Relaxed surfaces of CdMg4O5 (C2/m)

Miller indices refer to the conventional cell with roughly a = 10.1 Å, b = 3.0 Å, c = 7.5 Å, beta = 119.5°. A slab's termination, or an adsorbate's site, needn't be the most stable one. Unless it was free, the lattice is the bulk crystal's, which may come from another functional.

A (101) slab (4 Cd, 16 Mg and 20 O atoms), relaxed in r2SCAN:
40
Lattice="3.043 0 0 0 15.3354 0 0 0 21.0675" pbc="T T F"
Cd 1.522 1.605 7.135
O 0 12.256 7.162
O 0 15.23 7.246
O 0 3.302 7.311
O 0 9.214 7.311
Mg 1.522 10.699 7.326
Mg 1.522 13.805 7.309
Mg 1.522 4.737 7.407
O 0 6.21 7.361
Mg 1.522 7.703 7.378
Mg 0 0.122 9.437
O 1.522 7.68 9.413
Mg 0 9.21 9.447
O 1.522 10.598 9.44
Cd 0 12.317 9.414
O 1.522 14.039 9.44
O 1.522 1.621 9.499
Mg 0 3.128 9.461
O 1.522 4.654 9.483
Mg 0 6.142 9.485
O 0 0.055 11.584
Mg 1.522 1.581 11.607
O 0 3.088 11.568
Mg 1.522 4.588 11.63
O 0 6.006 11.628
O 0 9.447 11.628
Mg 1.522 10.835 11.62
Mg 1.522 13.902 11.583
Cd 1.522 7.728 11.654
O 0 12.365 11.655
Mg 0 9.346 13.741
Mg 0 12.342 13.69
O 1.522 13.835 13.706
Mg 0 15.308 13.66
O 1.522 1.407 13.756
O 1.522 4.815 13.822
Mg 0 6.239 13.759
O 1.522 10.831 13.756
Cd 0 3.104 13.933
O 1.522 7.789 13.905

A (101) slab with H added as an adsorbate (8 Cd, 1 H, 32 Mg and 40 O atoms, net moment 0.3 μB), relaxed in r2SCAN with the first 40 atoms held:
81
Lattice="6.0861 0 0 0 15.3354 0 0 0 21.0675" pbc="T T F"
Cd 1.522 1.605 5.885
Cd 4.565 1.605 5.885
O 0 12.256 5.912
O 3.043 12.256 5.912
O 0 15.23 5.996
O 3.043 15.23 5.996
O 0 3.302 6.061
O 3.043 3.302 6.061
O 0 6.21 6.111
O 3.043 6.21 6.111
Mg 1.522 7.703 6.128
Mg 4.565 7.703 6.128
O 0 9.214 6.061
O 3.043 9.214 6.061
Mg 1.522 10.699 6.076
Mg 4.565 10.699 6.076
Mg 1.522 13.805 6.059
Mg 4.565 13.805 6.059
Mg 1.522 4.737 6.157
Mg 4.565 4.737 6.157
Mg 0 0.122 8.187
Mg 3.043 0.122 8.187
O 1.522 1.621 8.249
O 4.565 1.621 8.249
Mg 0 3.128 8.211
Mg 3.043 3.128 8.211
O 1.522 4.654 8.233
O 4.565 4.654 8.233
Mg 0 6.142 8.235
Mg 3.043 6.142 8.235
O 1.522 7.68 8.163
O 4.565 7.68 8.163
Mg 0 9.21 8.197
Mg 3.043 9.21 8.197
O 1.522 10.598 8.19
O 4.565 10.598 8.19
Cd 0 12.317 8.164
Cd 3.043 12.317 8.164
O 1.522 14.039 8.19
O 4.565 14.039 8.19
O 3.044 0.04 10.321
O 6.085 0.04 10.321
O 0.005 3.099 10.321
O 3.038 3.099 10.321
Mg 1.521 13.927 10.32
Mg 4.565 13.925 10.321
Mg 1.521 1.599 10.366
Mg 4.565 1.597 10.375
Mg 4.565 4.527 10.385
Mg 1.521 4.554 10.409
O 0.011 6.044 10.391
O 3.032 6.045 10.39
Cd 1.52 7.713 10.381
Cd 4.566 7.73 10.406
O 0.022 9.427 10.426
O 3.021 9.426 10.426
Mg 1.522 10.859 10.374
Mg 4.565 10.862 10.356
O 3.045 12.342 10.403
O 6.084 12.343 10.403
Mg 0.005 12.394 12.436
Mg 3.038 12.394 12.435
O 1.522 13.825 12.442
O 4.565 13.823 12.444
Mg 3.046 15.325 12.4
Mg 6.083 15.325 12.4
O 1.521 1.368 12.462
O 4.564 1.38 12.476
O 4.564 4.771 12.51
Mg 3.123 6.122 12.479
Mg 6.006 6.121 12.48
Mg 3.093 9.45 12.499
Mg 6.037 9.45 12.5
O 1.522 10.847 12.52
O 4.565 10.857 12.513
O 1.522 4.929 12.562
O 4.565 7.792 12.674
Cd 0.021 3.061 12.853
Cd 3.022 3.061 12.851
O 1.522 7.954 12.942
H 1.521 7.788 13.896

A (101) slab with H added as an adsorbate (8 Cd, 1 H, 32 Mg and 40 O atoms, net moment 1 μB), relaxed in r2SCAN with the first 40 atoms held:
81
Lattice="6.0861 0 0 0 15.3354 0 0 0 21.0675" pbc="T T F"
Cd 1.522 1.605 5.885
Cd 4.565 1.605 5.885
O 0 12.256 5.912
O 3.043 12.256 5.912
O 0 15.23 5.996
O 3.043 15.23 5.996
O 0 3.302 6.061
O 3.043 3.302 6.061
O 0 6.21 6.111
O 3.043 6.21 6.111
Mg 1.522 7.703 6.128
Mg 4.565 7.703 6.128
O 0 9.214 6.061
O 3.043 9.214 6.061
Mg 1.522 10.699 6.076
Mg 4.565 10.699 6.076
Mg 1.522 13.805 6.059
Mg 4.565 13.805 6.059
Mg 1.522 4.737 6.157
Mg 4.565 4.737 6.157
Mg 0 0.122 8.187
Mg 3.043 0.122 8.187
O 1.522 1.621 8.249
O 4.565 1.621 8.249
Mg 0 3.128 8.211
Mg 3.043 3.128 8.211
O 1.522 4.654 8.233
O 4.565 4.654 8.233
Mg 0 6.142 8.235
Mg 3.043 6.142 8.235
O 1.522 7.68 8.163
O 4.565 7.68 8.163
Mg 0 9.21 8.197
Mg 3.043 9.21 8.197
O 1.522 10.598 8.19
O 4.565 10.598 8.19
Cd 0 12.317 8.164
Cd 3.043 12.317 8.164
O 1.522 14.039 8.19
O 4.565 14.039 8.19
O 0.003 0.043 10.313
O 3.04 0.043 10.313
Mg 4.564 4.555 10.293
Mg 1.521 13.901 10.318
Mg 4.565 13.903 10.32
Mg 1.522 1.575 10.373
Mg 4.564 1.574 10.375
O 3.058 3.103 10.353
O 6.071 3.103 10.353
O 3.069 5.992 10.434
O 6.06 5.992 10.434
Cd 1.521 7.732 10.394
Cd 4.564 7.737 10.412
O 0.005 9.447 10.365
O 3.038 9.447 10.365
Mg 1.521 10.842 10.36
Mg 4.565 10.843 10.357
O 0.001 12.358 10.392
O 3.042 12.358 10.392
Mg 1.521 4.566 10.466
O 4.565 1.336 12.446
Mg 3.044 12.348 12.427
Mg 6.085 12.348 12.427
O 1.521 13.812 12.437
O 4.564 13.815 12.436
Mg 0 15.277 12.393
Mg 3.043 15.277 12.393
O 1.521 1.346 12.47
Mg 0.064 6.344 12.548
Mg 2.979 6.344 12.548
Mg 3.056 9.393 12.484
Mg 6.073 9.393 12.484
O 1.521 10.837 12.494
O 4.564 10.861 12.487
O 1.521 4.829 12.58
O 4.565 7.9 12.645
O 1.521 7.826 12.657
Cd 0.013 3.001 12.843
Cd 3.03 3 12.845
O 4.565 5.147 12.97
H 4.564 4.773 13.864

A (101) slab (8 Cd, 32 Mg and 40 O atoms), relaxed in r2SCAN with the first 40 atoms held:
80
Lattice="6.0861 0 0 0 15.3354 0 0 0 21.0675" pbc="T T F"
Cd 1.522 1.605 5.885
Cd 4.565 1.605 5.885
O 0 12.256 5.912
O 3.043 12.256 5.912
O 0 15.23 5.996
O 3.043 15.23 5.996
O 0 3.302 6.061
O 3.043 3.302 6.061
O 0 6.21 6.111
O 3.043 6.21 6.111
Mg 1.522 7.703 6.128
Mg 4.565 7.703 6.128
O 0 9.214 6.061
O 3.043 9.214 6.061
Mg 1.522 10.699 6.076
Mg 4.565 10.699 6.076
Mg 1.522 13.805 6.059
Mg 4.565 13.805 6.059
Mg 1.522 4.737 6.157
Mg 4.565 4.737 6.157
Mg 0 0.122 8.187
Mg 3.043 0.122 8.187
O 1.522 1.621 8.249
O 4.565 1.621 8.249
Mg 0 3.128 8.211
Mg 3.043 3.128 8.211
O 1.522 4.654 8.233
O 4.565 4.654 8.233
Mg 0 6.142 8.235
Mg 3.043 6.142 8.235
O 1.522 7.68 8.163
O 4.565 7.68 8.163
Mg 0 9.21 8.197
Mg 3.043 9.21 8.197
O 1.522 10.598 8.19
O 4.565 10.598 8.19
Cd 0 12.317 8.164
Cd 3.043 12.317 8.164
O 1.522 14.039 8.19
O 4.565 14.039 8.19
O 0 0.057 10.333
O 3.043 0.057 10.333
O 0.001 3.089 10.317
O 3.042 3.089 10.317
Mg 1.521 13.903 10.334
Mg 4.565 13.903 10.334
Mg 1.522 1.581 10.358
Mg 4.564 1.58 10.357
Mg 1.521 4.591 10.38
Mg 4.564 4.592 10.382
O 0 6.007 10.379
O 3.043 6.007 10.379
Cd 1.521 7.729 10.405
Cd 4.564 7.73 10.405
O 0 9.448 10.377
O 3.043 9.448 10.377
Mg 1.521 10.837 10.372
Mg 4.565 10.836 10.371
O 0 12.366 10.405
O 3.043 12.366 10.405
Mg 0 12.342 12.439
Mg 3.043 12.342 12.439
Mg -0.001 15.311 12.411
Mg 3.043 15.311 12.411
O 1.521 1.408 12.507
O 4.565 1.408 12.503
Mg 0.001 6.242 12.51
Mg 3.042 6.242 12.51
Mg 0 9.346 12.492
Mg 3.043 9.346 12.492
O 1.521 10.834 12.505
O 4.564 10.833 12.504
O 1.521 13.836 12.455
O 4.564 13.835 12.454
O 1.521 4.821 12.577
O 4.565 4.821 12.569
Cd 0.001 3.109 12.678
Cd 3.041 3.109 12.679
O 1.521 7.794 12.654
O 4.565 7.794 12.654

A (101) slab (8 Cd, 32 Mg and 40 O atoms), relaxed in HSE06+D4 with the first 40 atoms held:
80
Lattice="6.0861 0 0 0 15.3354 0 0 0 21.0675" pbc="T T F"
Cd 1.522 1.605 5.885
Cd 4.565 1.605 5.885
O 0 12.256 5.912
O 3.043 12.256 5.912
O 0 15.23 5.996
O 3.043 15.23 5.996
O 0 3.302 6.061
O 3.043 3.302 6.061
O 0 6.21 6.111
O 3.043 6.21 6.111
Mg 1.522 7.703 6.128
Mg 4.565 7.703 6.128
O 0 9.214 6.061
O 3.043 9.214 6.061
Mg 1.522 10.699 6.076
Mg 4.565 10.699 6.076
Mg 1.522 13.805 6.059
Mg 4.565 13.805 6.059
Mg 1.522 4.737 6.157
Mg 4.565 4.737 6.157
Mg 0 0.122 8.187
Mg 3.043 0.122 8.187
O 1.522 1.621 8.249
O 4.565 1.621 8.249
Mg 0 3.128 8.211
Mg 3.043 3.128 8.211
O 1.522 4.654 8.233
O 4.565 4.654 8.233
Mg 0 6.142 8.235
Mg 3.043 6.142 8.235
O 1.522 7.68 8.163
O 4.565 7.68 8.163
Mg 0 9.21 8.197
Mg 3.043 9.21 8.197
O 1.522 10.598 8.19
O 4.565 10.598 8.19
Cd 0 12.317 8.164
Cd 3.043 12.317 8.164
O 1.522 14.039 8.19
O 4.565 14.039 8.19
O 0 0.056 10.308
O 3.043 0.056 10.308
Mg 1.522 1.581 10.333
Mg 4.565 1.581 10.333
O 0 3.09 10.295
O 3.043 3.09 10.295
Mg 1.522 10.828 10.348
Mg 4.565 10.828 10.348
Mg 1.522 13.904 10.312
Mg 4.565 13.904 10.312
Mg 1.522 4.593 10.355
Mg 4.565 4.593 10.355
O 0 6.009 10.354
O 3.043 6.009 10.354
Cd 1.522 7.727 10.383
Cd 4.565 7.727 10.383
O 0 9.442 10.353
O 3.043 9.442 10.353
O 0 12.362 10.379
O 3.043 12.362 10.379
Mg 0 9.346 12.448
Mg 3.043 9.346 12.448
Mg 0 12.342 12.394
Mg 3.043 12.342 12.394
O 1.522 13.836 12.414
O 4.565 13.836 12.414
Mg 0 15.311 12.364
Mg 3.043 15.311 12.364
O 1.522 1.41 12.462
O 4.565 1.41 12.462
O 1.522 4.81 12.527
O 4.565 4.81 12.527
Mg 0 6.232 12.464
Mg 3.043 6.232 12.464
O 1.522 10.83 12.466
O 4.565 10.83 12.466
Cd 0 3.104 12.627
Cd 3.043 3.104 12.627
O 1.522 7.787 12.613
O 4.565 7.787 12.613

A (101) slab with H added as an adsorbate (8 Cd, 1 H, 32 Mg and 40 O atoms, net moment 1 μB), relaxed in HSE06+D4 with the first 40 atoms held:
81
Lattice="6.0861 0 0 0 15.3354 0 0 0 21.0675" pbc="T T F"
Cd 1.522 1.605 5.885
Cd 4.565 1.605 5.885
O 0 12.256 5.912
O 3.043 12.256 5.912
O 0 15.23 5.996
O 3.043 15.23 5.996
O 0 3.302 6.061
O 3.043 3.302 6.061
O 0 6.21 6.111
O 3.043 6.21 6.111
Mg 1.522 7.703 6.128
Mg 4.565 7.703 6.128
O 0 9.214 6.061
O 3.043 9.214 6.061
Mg 1.522 10.699 6.076
Mg 4.565 10.699 6.076
Mg 1.522 13.805 6.059
Mg 4.565 13.805 6.059
Mg 1.522 4.737 6.157
Mg 4.565 4.737 6.157
Mg 0 0.122 8.187
Mg 3.043 0.122 8.187
O 1.522 1.621 8.249
O 4.565 1.621 8.249
Mg 0 3.128 8.211
Mg 3.043 3.128 8.211
O 1.522 4.654 8.233
O 4.565 4.654 8.233
Mg 0 6.142 8.235
Mg 3.043 6.142 8.235
O 1.522 7.68 8.163
O 4.565 7.68 8.163
Mg 0 9.21 8.197
Mg 3.043 9.21 8.197
O 1.522 10.598 8.19
O 4.565 10.598 8.19
Cd 0 12.317 8.164
Cd 3.043 12.317 8.164
O 1.522 14.039 8.19
O 4.565 14.039 8.19
O 0.004 0.043 10.288
O 3.039 0.043 10.288
Mg 1.522 1.573 10.348
Mg 4.564 1.57 10.349
O 3.06 3.105 10.333
O 6.069 3.105 10.333
Mg 4.564 4.559 10.269
O 0.005 9.445 10.34
O 3.038 9.445 10.34
Mg 1.521 10.838 10.337
Mg 4.565 10.84 10.333
Mg 1.521 13.903 10.295
Mg 4.565 13.905 10.297
Mg 1.521 4.573 10.436
O 3.07 5.996 10.408
O 6.059 5.996 10.408
Cd 1.521 7.737 10.372
Cd 4.564 7.738 10.391
O 0.002 12.358 10.367
O 3.041 12.358 10.367
O 4.565 1.329 12.407
O 1.521 1.354 12.434
Mg 3.059 9.398 12.441
Mg 6.07 9.398 12.441
O 4.564 10.865 12.449
Mg 3.045 12.35 12.384
Mg 6.084 12.35 12.384
O 1.521 13.814 12.401
O 4.564 13.814 12.399
Mg 0 15.278 12.351
Mg 3.043 15.278 12.351
O 1.521 4.827 12.541
Mg 0.069 6.345 12.508
Mg 2.974 6.345 12.508
O 1.521 10.835 12.458
O 1.521 7.823 12.615
O 4.565 7.918 12.603
Cd 0.006 3.002 12.779
Cd 3.037 3.001 12.78
O 4.565 5.181 12.954
H 4.564 4.816 13.847

A (101) slab with H added as an adsorbate (8 Cd, 1 H, 32 Mg and 40 O atoms), relaxed in HSE06+D4 with the first 40 atoms held:
81
Lattice="6.0861 0 0 0 15.3354 0 0 0 21.0675" pbc="T T F"
Cd 1.522 1.605 5.885
Cd 4.565 1.605 5.885
O 0 12.256 5.912
O 3.043 12.256 5.912
O 0 15.23 5.996
O 3.043 15.23 5.996
O 0 3.302 6.061
O 3.043 3.302 6.061
O 0 6.21 6.111
O 3.043 6.21 6.111
Mg 1.522 7.703 6.128
Mg 4.565 7.703 6.128
O 0 9.214 6.061
O 3.043 9.214 6.061
Mg 1.522 10.699 6.076
Mg 4.565 10.699 6.076
Mg 1.522 13.805 6.059
Mg 4.565 13.805 6.059
Mg 1.522 4.737 6.157
Mg 4.565 4.737 6.157
Mg 0 0.122 8.187
Mg 3.043 0.122 8.187
O 1.522 1.621 8.249
O 4.565 1.621 8.249
Mg 0 3.128 8.211
Mg 3.043 3.128 8.211
O 1.522 4.654 8.233
O 4.565 4.654 8.233
Mg 0 6.142 8.235
Mg 3.043 6.142 8.235
O 1.522 7.68 8.163
O 4.565 7.68 8.163
Mg 0 9.21 8.197
Mg 3.043 9.21 8.197
O 1.522 10.598 8.19
O 4.565 10.598 8.19
Cd 0 12.317 8.164
Cd 3.043 12.317 8.164
O 1.522 14.039 8.19
O 4.565 14.039 8.19
O 0.001 0.045 10.292
O 3.042 0.045 10.292
Mg 1.522 1.568 10.346
O 3.06 3.107 10.331
O 6.069 3.107 10.331
Mg 4.564 4.559 10.257
O 0.005 9.443 10.343
O 3.038 9.443 10.343
Mg 1.521 10.837 10.339
Mg 4.565 10.839 10.335
Mg 1.521 13.902 10.299
Mg 4.565 13.904 10.299
Mg 4.564 1.574 10.354
Mg 1.521 4.577 10.434
O 3.075 5.992 10.414
O 6.054 5.992 10.414
Cd 1.521 7.733 10.376
Cd 4.564 7.738 10.391
O 0.001 12.357 10.369
O 3.042 12.357 10.369
O 1.521 1.342 12.428
O 4.565 1.364 12.43
Mg 3.056 9.394 12.444
Mg 6.073 9.394 12.444
Mg 3.044 12.349 12.387
Mg 6.085 12.349 12.387
O 1.521 13.811 12.403
O 4.564 13.822 12.401
Mg 3.044 15.281 12.357
Mg 6.085 15.281 12.357
O 1.521 4.831 12.54
Mg 0.063 6.339 12.516
Mg 2.98 6.339 12.516
O 1.521 10.834 12.459
O 4.564 10.861 12.452
O 1.521 7.822 12.619
O 4.565 7.896 12.607
Cd 0.03 3.009 12.767
Cd 3.013 3.009 12.769
O 4.565 5.133 13.001
H 4.564 4.862 13.927
